Relaxed crystal structures

AgHgSbSe2 (P21/m), relaxed in r2SCAN+rVV10:
{"group": "P2_1/m", "cell": {"a": 5.651, "b": 5.695, "c": 8.904, "beta": 97.4}, "sites": [["Ag", "2e", 0.074, 0.25, 0.1286], ["Hg", "2e", 0.5443, 0.25, 0.0712], ["Sb", "2e", 0.2049, 0.25, 0.6331], ["Se", "2e", 0.8761, 0.25, 0.3958], ["Se", "2e", 0.9081, 0.25, 0.8275]]}

Ag8Hg7MoSb8Se16 (P1), relaxed in r2SCAN+rVV10:
{"group": "P1", "cell": {"a": 11.817, "b": 10.84, "c": 12.122, "alpha": 61.1, "beta": 128.87, "gamma": 108.23}, "sites": [["Ag", "1a", 0.8107, 0.0273, 0.8714], ["Ag", "1a", 0.1994, 0.916, 0.1329], ["Ag", "1a", 0.1902, 0.539, 0.8025], ["Ag", "1a", 0.6491, 0.4571, 0.2201], ["Ag", "1a", 0.6642, 0.3704, 0.8795], ["Ag", "1a", -0.0224, 0.4166, 0.0172], ["Ag", "1a", 0.2792, 0.0237, 0.9236], ["Ag", "1a", 0.5717, 0.9327, 0.1521], ["Mo", "1a", 0.9027, 0.727, 1.0384], ["Hg", "1a", 0.0499, 0.1481, 0.074], ["Hg", "1a", 0.2571, 0.2368, 0.9876], ["Hg", "1a", 0.6531, 0.8098, -0.0387], ["Hg", "1a", 0.781, 0.0917, 1.0745], ["Hg", "1a", 0.1576, 0.6156, 0.1499], ["Hg", "1a", 0.2526, 0.7261, 0.9457], ["Hg", "1a", 0.5454, 0.2338, 0.0545], ["Sb", "1a", 0.4797, 0.1471, 0.4127], ["Sb", "1a", 0.4688, 0.7213, 0.659], ["Sb", "1a", 0.07, 0.5657, 0.4625], ["Sb", "1a", 0.9335, 0.1949, 0.6806], ["Sb", "1a", 0.4769, 0.599, 0.3733], ["Sb", "1a", 0.4534, 0.2288, 0.6987], ["Sb", "1a", -0.0299, 0.1287, 0.3842], ["Sb", "1a", 0.8426, 0.7516, 0.5669], ["Se", "1a", 0.7318, 0.6326, 0.8127], ["Se", "1a", 0.1508, 0.2448, 0.3105], ["Se", "1a", 0.4739, 0.8626, 0.3247], ["Se", "1a", 0.4426, -0.037, 0.8636], ["Se", "1a", 0.1227, 0.2161, 0.6276], ["Se", "1a", 0.6928, 0.6707, 0.3301], ["Se", "1a", 0.8848, 0.4878, 0.2298], ["Se", "1a", -0.0553, 0.4981, 0.7571], ["Se", "1a", 0.6335, 0.237, 0.637], ["Se", "1a", 0.325, 0.5342, 0.534], ["Se", "1a", 0.4014, 0.3938, 0.2004], ["Se", "1a", 0.4494, 0.5732, 0.8906], ["Se", "1a", 0.0661, 0.8678, 0.5531], ["Se", "1a", 0.7157, 0.1536, 0.4284], ["Se", "1a", 1.0375, 0.8208, 0.2525], ["Se", "1a", -0.0183, -0.084, 0.8512]]}

Ag8Hg8FeSb7Se16 (P1), relaxed in r2SCAN+rVV10:
{"group": "P1", "cell": {"a": 11.678, "b": 8.081, "c": 12.105, "alpha": 80.5, "beta": 115.94, "gamma": 89.55}, "sites": [["Ag", "1a", 0.8107, 0.0273, 0.8714], ["Ag", "1a", 0.2994, 0.9186, 0.3408], ["Ag", "1a", 0.5068, 0.4738, 1.0547], ["Ag", "1a", 0.8362, 0.4104, 0.3338], ["Ag", "1a", 0.8031, 0.5447, 0.8503], ["Ag", "1a", 0.2618, 0.484, 0.0553], ["Ag", "1a", 0.5416, -0.0169, 1.0794], ["Ag", "1a", 0.8015, 0.9178, 0.3126], ["Hg", "1a", 0.9143, 0.716, 1.0582], ["Hg", "1a", 0.1874, 0.1747, 0.1338], ["Hg", "1a", 0.325, 0.2223, 0.9447], ["Hg", "1a", 0.7104, 0.6935, 0.1394], ["Hg", "1a", 0.913, 0.257, 1.0493], ["Hg", "1a", 0.1889, 0.7497, 0.1413], ["Hg", "1a", 0.3326, 0.7966, 0.9535], ["Hg", "1a", 0.7189, 0.2264, 0.1392], ["Fe", "1a", 0.1227, 0.1336, 0.4715], ["Sb", "1a", 0.4517, 0.8258, 0.6929], ["Sb", "1a", 0.1004, 0.6327, 0.4703], ["Sb", "1a", 0.9506, 0.3165, 0.683], ["Sb", "1a", 0.592, 0.6358, 0.4652], ["Sb", "1a", 0.4707, 0.3183, 0.7152], ["Sb", "1a", -0.4184, 0.147, 0.4467], ["Sb", "1a", 0.9559, 0.8308, 0.6878], ["Se", "1a", 0.663, 0.831, 0.6584], ["Se", "1a", 0.3423, 0.1235, 0.5064], ["Se", "1a", 0.5058, 0.9316, 0.2832], ["Se", "1a", 0.5891, 0.0256, 0.8785], ["Se", "1a", 0.1549, 0.3071, 0.6472], ["Se", "1a", 0.8232, 0.6282, 0.4754], ["Se", "1a", 1.0462, 0.4013, 0.3102], ["Se", "1a", 0.0368, 0.5337, 0.8577], ["Se", "1a", 0.6719, 0.3361, 0.6696], ["Se", "1a", 0.3405, 0.623, 0.5016], ["Se", "1a", 0.487, 0.4348, 0.2648], ["Se", "1a", 0.5782, 0.5298, 0.877], ["Se", "1a", 0.1588, 0.8648, 0.6501], ["Se", "1a", 0.8223, 0.1292, 0.4777], ["Se", "1a", 1.0275, 0.946, 0.3096], ["Se", "1a", 0.0298, 0.0291, 0.8626]]}

Ag8Hg8CoSb7Se16 (P1), relaxed in r2SCAN+rVV10:
{"group": "P1", "cell": {"a": 11.529, "b": 8.003, "c": 12.382, "alpha": 80.65, "beta": 117.84, "gamma": 90.11}, "sites": [["Ag", "1a", 0.8107, 0.0273, 0.8714], ["Ag", "1a", 0.045, 0.8926, 0.1114], ["Ag", "1a", 0.3181, 0.5346, 0.8483], ["Ag", "1a", 0.7722, 0.4012, 0.2999], ["Ag", "1a", 0.7861, 0.5185, 0.8542], ["Ag", "1a", 0.0405, 0.5452, 0.0553], ["Ag", "1a", 0.2923, -0.0513, 1.1199], ["Ag", "1a", 0.7573, 0.9519, 0.2884], ["Hg", "1a", 0.816, 0.7084, 1.038], ["Hg", "1a", 0.2287, 0.2432, 0.1936], ["Hg", "1a", 0.3871, 0.2271, 1.0196], ["Hg", "1a", 0.6329, 0.7076, 0.1278], ["Hg", "1a", 0.9109, 0.2423, 1.0576], ["Hg", "1a", 0.2643, 0.6288, 0.2487], ["Hg", "1a", 0.3712, 0.8496, 0.9541], ["Hg", "1a", 0.6674, 0.2372, 0.0857], ["Co", "1a", 0.4734, 0.3302, 0.6858], ["Sb", "1a", 0.4855, 0.8429, 0.6895], ["Sb", "1a", 0.1285, 0.6194, 0.4794], ["Sb", "1a", 0.9951, 0.3222, 0.6986], ["Sb", "1a", 0.6343, 0.6165, 0.4863], ["Sb", "1a", 0.6179, 0.1334, 0.4739], ["Sb", "1a", 0.1178, 0.1361, 0.4666], ["Sb", "1a", 0.9951, 0.8202, 0.7105], ["Se", "1a", 0.7561, 0.8139, 0.6909], ["Se", "1a", 0.4096, 0.1482, 0.505], ["Se", "1a", 0.5372, 0.9183, 0.3039], ["Se", "1a", 0.5752, 0.0634, 0.8491], ["Se", "1a", 0.2424, 0.3291, 0.6585], ["Se", "1a", 0.916, 0.6183, 0.5147], ["Se", "1a", 1.0033, 0.4331, 0.3], ["Se", "1a", 0.1042, 0.5278, 0.8776], ["Se", "1a", 0.756, 0.3264, 0.6839], ["Se", "1a", 0.4204, 0.5925, 0.5104], ["Se", "1a", 0.5424, 0.42, 0.2986], ["Se", "1a", 0.5478, 0.5173, 0.8455], ["Se", "1a", 0.2492, 0.8476, 0.6779], ["Se", "1a", 0.9019, 0.1203, 0.4933], ["Se", "1a", 0.985, 0.925, 0.2863], ["Se", "1a", 0.0592, 0.014, 0.9037]]}

Ag8Hg7CrSb8Se16 (P1), relaxed in r2SCAN+rVV10:
{"group": "P1", "cell": {"a": 11.22, "b": 10.14, "c": 11.087, "alpha": 68.09, "beta": 114.52, "gamma": 93.49}, "sites": [["Ag", "1a", 0.8107, 0.0273, 0.8714], ["Ag", "1a", 0.3152, 0.8655, 0.2607], ["Ag", "1a", 0.3789, 0.55, 0.8522], ["Ag", "1a", 0.8123, 0.4563, 0.0731], ["Ag", "1a", 1.0664, 0.4551, 1.0549], ["Ag", "1a", 0.3467, 0.3992, 0.1087], ["Ag", "1a", 0.5712, -0.0365, 1.0541], ["Ag", "1a", 0.8609, 0.9518, 0.1865], ["Cr", "1a", 0.9686, 0.7576, 1.0333], ["Hg", "1a", 0.1993, 0.1531, 0.131], ["Hg", "1a", 0.3812, 0.2037, 0.9592], ["Hg", "1a", 0.7548, 0.7, 0.1153], ["Hg", "1a", 0.9, 0.241, 0.9938], ["Hg", "1a", 0.2389, 0.6701, 0.1044], ["Hg", "1a", 0.479, 0.6812, 1.0669], ["Hg", "1a", 0.7183, 0.1686, 0.1654], ["Sb", "1a", 0.6364, 0.1201, 0.4802], ["Sb", "1a", 0.5753, 0.6911, 0.6392], ["Sb", "1a", 0.1717, 0.6042, 0.5066], ["Sb", "1a", 1.0069, 0.2032, 0.6673], ["Sb", "1a", 0.6612, 0.6413, 0.4406], ["Sb", "1a", 0.4804, 0.248, 0.6739], ["Sb", "1a", 0.1378, 0.1419, 0.4082], ["Sb", "1a", 1.0432, 0.7573, 0.7209], ["Se", "1a", 0.8591, 0.6873, 0.8251], ["Se", "1a", 0.3663, 0.2334, 0.4145], ["Se", "1a", 0.5482, 0.9114, 0.2937], ["Se", "1a", 0.5721, -0.0298, 0.8192], ["Se", "1a", 0.2281, 0.1115, 0.6801], ["Se", "1a", 0.8969, 0.7196, 0.4784], ["Se", "1a", 1.0349, 0.4123, 0.2916], ["Se", "1a", 0.1429, 0.4768, 0.8487], ["Se", "1a", 0.7036, 0.2924, 0.6288], ["Se", "1a", 0.3874, 0.5702, 0.4722], ["Se", "1a", 0.6008, 0.3342, 0.2461], ["Se", "1a", 0.5953, 0.4623, 0.8618], ["Se", "1a", 0.2583, 0.7934, 0.6156], ["Se", "1a", 0.8874, 0.0594, 0.5118], ["Se", "1a", 1.0812, 0.816, 0.2513], ["Se", "1a", 0.056, -0.0016, 0.9164]]}

Ag8Hg7WSb8Se16 (P1), relaxed in r2SCAN+rVV10:
{"group": "P1", "cell": {"a": 11.282, "b": 11.63, "c": 11.771, "alpha": 65.18, "beta": 128.67, "gamma": 99.76}, "sites": [["Ag", "1a", 0.8107, 0.0273, 0.8714], ["Ag", "1a", 0.1329, 0.9605, 0.0204], ["Ag", "1a", 0.3531, 0.5339, 0.9073], ["Ag", "1a", 0.8404, 0.5564, 0.1527], ["Ag", "1a", 0.7685, 0.5054, 0.8866], ["Ag", "1a", 0.1688, 0.4438, 0.0243], ["Ag", "1a", 0.3833, 0.0336, 0.9933], ["Ag", "1a", 0.8019, 0.9764, 0.1777], ["W", "1a", 0.6493, 0.8227, 0.9431], ["Hg", "1a", 0.2277, 0.2046, 0.0315], ["Hg", "1a", 0.4463, 0.3015, 0.9426], ["Hg", "1a", 0.8925, 0.7808, -0.0612], ["Hg", "1a", 0.9012, 0.3178, 0.8806], ["Hg", "1a", 0.1679, 0.7209, -0.0088], ["Hg", "1a", 0.4201, 0.7677, 0.9821], ["Hg", "1a", 0.7467, 0.2469, 0.0377], ["Sb", "1a", 0.5416, 0.2208, 0.3345], ["Sb", "1a", 0.4601, 0.8736, 0.6173], ["Sb", "1a", 0.131, 0.7773, 0.3885], ["Sb", "1a", 1.0198, 0.268, 0.647], ["Sb", "1a", 0.5918, 0.7293, 0.345], ["Sb", "1a", 0.5007, 0.2694, 0.6322], ["Sb", "1a", 0.0629, 0.2431, 0.3522], ["Sb", "1a", 0.9829, 0.7546, 0.6757], ["Se", "1a", 0.7251, 0.7022, 0.6403], ["Se", "1a", 0.3692, 0.1563, 0.431], ["Se", "1a", 0.6388, 0.9686, 0.272], ["Se", "1a", 0.5441, 0.035, 0.8618], ["Se", "1a", 0.258, 0.3389, 0.5779], ["Se", "1a", 0.8275, 0.7188, 0.2446], ["Se", "1a", 1.0532, 0.4678, 0.157], ["Se", "1a", 0.0553, 0.5376, 0.7114], ["Se", "1a", 0.7689, 0.2221, 0.6268], ["Se", "1a", 0.3214, 0.7352, 0.2688], ["Se", "1a", 0.4694, 0.4601, 0.2154], ["Se", "1a", 0.5544, 0.6304, 0.8604], ["Se", "1a", 0.2027, 0.8775, 0.5828], ["Se", "1a", 0.8417, 0.3168, 0.3378], ["Se", "1a", 1.048, 1.0094, 0.17], ["Se", "1a", 0.1109, 0.0309, 0.7584]]}

Ag8Hg8NiSb7Se16 (P1), relaxed in r2SCAN+rVV10:
{"group": "P1", "cell": {"a": 11.517, "b": 8.085, "c": 12.326, "alpha": 80.41, "beta": 117.73, "gamma": 89.69}, "sites": [["Ag", "1a", 0.8107, 0.0273, 0.8714], ["Ag", "1a", 0.2722, 0.901, 0.3016], ["Ag", "1a", 0.2685, 0.5061, 1.0615], ["Ag", "1a", 0.8229, 0.376, 0.3311], ["Ag", "1a", 0.7987, 0.4867, 0.8788], ["Ag", "1a", 0.2805, 0.3781, 0.3036], ["Ag", "1a", 0.273, -0.1175, 1.0581], ["Ag", "1a", 0.5207, 0.9503, 0.0515], ["Hg", "1a", 0.845, 0.7242, 1.0546], ["Hg", "1a", 0.1743, 0.1862, 0.1051], ["Hg", "1a", 0.3553, 0.2646, 0.9577], ["Hg", "1a", 0.6498, 0.6189, 0.1323], ["Hg", "1a", 0.9046, 0.1931, 1.0802], ["Hg", "1a", 0.1164, 0.6812, 0.1391], ["Hg", "1a", 0.3535, 0.7098, 0.9142], ["Hg", "1a", 0.6819, 0.2079, 0.1384], ["Ni", "1a", 0.1323, 0.0993, 0.4843], ["Sb", "1a", 0.483, 0.7917, 0.6779], ["Sb", "1a", 0.128, 0.6046, 0.4689], ["Sb", "1a", 0.9861, 0.2908, 0.6771], ["Sb", "1a", 0.6056, 0.6093, 0.4318], ["Sb", "1a", 0.4811, 0.2903, 0.6883], ["Sb", "1a", -0.3612, 0.0987, 0.4769], ["Sb", "1a", 0.9865, 0.7872, 0.7048], ["Se", "1a", 0.7399, 0.8096, 0.662], ["Se", "1a", 0.4112, 0.0912, 0.4832], ["Se", "1a", 0.4967, 0.9003, 0.2595], ["Se", "1a", 0.5794, -0.0005, 0.8662], ["Se", "1a", 0.2421, 0.2732, 0.6556], ["Se", "1a", 0.9058, 0.6007, 0.4845], ["Se", "1a", 1.0572, 0.3605, 0.3144], ["Se", "1a", 0.0195, 0.5035, 0.8717], ["Se", "1a", 0.7403, 0.299, 0.6524], ["Se", "1a", 0.401, 0.6001, 0.4788], ["Se", "1a", 0.5004, 0.4033, 0.2722], ["Se", "1a", 0.5655, 0.4953, 0.8606], ["Se", "1a", 0.2442, 0.8275, 0.6504], ["Se", "1a", 0.9264, 0.0935, 0.5024], ["Se", "1a", 1.053, 0.9195, 0.3202], ["Se", "1a", 0.0391, -0.0008, 0.8676]]}

Ag8Hg8MnSb7Se16 (P1), relaxed in r2SCAN+rVV10:
{"group": "P1", "cell": {"a": 11.474, "b": 10.373, "c": 10.975, "alpha": 72.61, "beta": 114.79, "gamma": 81.73}, "sites": [["Ag", "1a", 0.8107, 0.0273, 0.8714], ["Ag", "1a", 0.2677, 0.9595, 0.082], ["Ag", "1a", 0.3926, 0.5148, 0.9043], ["Ag", "1a", 0.6812, 0.3873, 0.1236], ["Ag", "1a", 0.7533, 0.604, 0.7713], ["Ag", "1a", 0.2459, 0.42, 0.0551], ["Ag", "1a", 0.2394, 0.0301, 0.7906], ["Ag", "1a", 0.6511, 0.9718, 0.0265], ["Hg", "1a", 0.7469, 0.7675, 0.9315], ["Hg", "1a", 0.0905, 0.2154, 0.0077], ["Hg", "1a", 0.2725, 0.2944, 0.8468], ["Hg", "1a", 0.596, 0.6851, 0.0836], ["Hg", "1a", 0.7954, 0.3207, 0.8064], ["Hg", "1a", 0.0426, 0.6599, 0.0462], ["Hg", "1a", 0.2998, 0.7188, 1.0103], ["Hg", "1a", 0.5769, 0.2737, -0.1034], ["Mn", "1a", 0.5389, 0.1217, 0.3495], ["Sb", "1a", 0.354, 0.8493, 0.5427], ["Sb", "1a", 0.0647, 0.714, 0.2846], ["Sb", "1a", 0.8573, 0.2306, 0.5702], ["Sb", "1a", 0.6022, 0.7443, 0.35], ["Sb", "1a", 0.3553, 0.2722, 0.5567], ["Sb", "1a", 0.0458, 0.1666, 0.3356], ["Sb", "1a", 0.948, 0.8133, 0.6079], ["Se", "1a", 0.6039, 0.8666, 0.531], ["Se", "1a", 0.2949, 0.2191, 0.3228], ["Se", "1a", 0.5061, 1.0114, 0.1594], ["Se", "1a", 0.4457, 0.0113, 0.7543], ["Se", "1a", 0.1027, 0.3105, 0.505], ["Se", "1a", 0.8552, 0.6729, 0.4365], ["Se", "1a", 0.8926, 0.3937, 0.1033], ["Se", "1a", 0.0038, 0.5692, 0.834], ["Se", "1a", 0.6512, 0.1622, 0.5852], ["Se", "1a", 0.2925, 0.7587, 0.3214], ["Se", "1a", 0.5035, 0.3816, 0.2037], ["Se", "1a", 0.5179, 0.6042, 0.7447], ["Se", "1a", 0.1889, 0.7189, 0.6428], ["Se", "1a", 0.8363, 0.114, 0.3813], ["Se", "1a", 0.9077, 0.9752, 0.1464], ["Se", "1a", 0.0278, -0.0017, 0.8026]]}
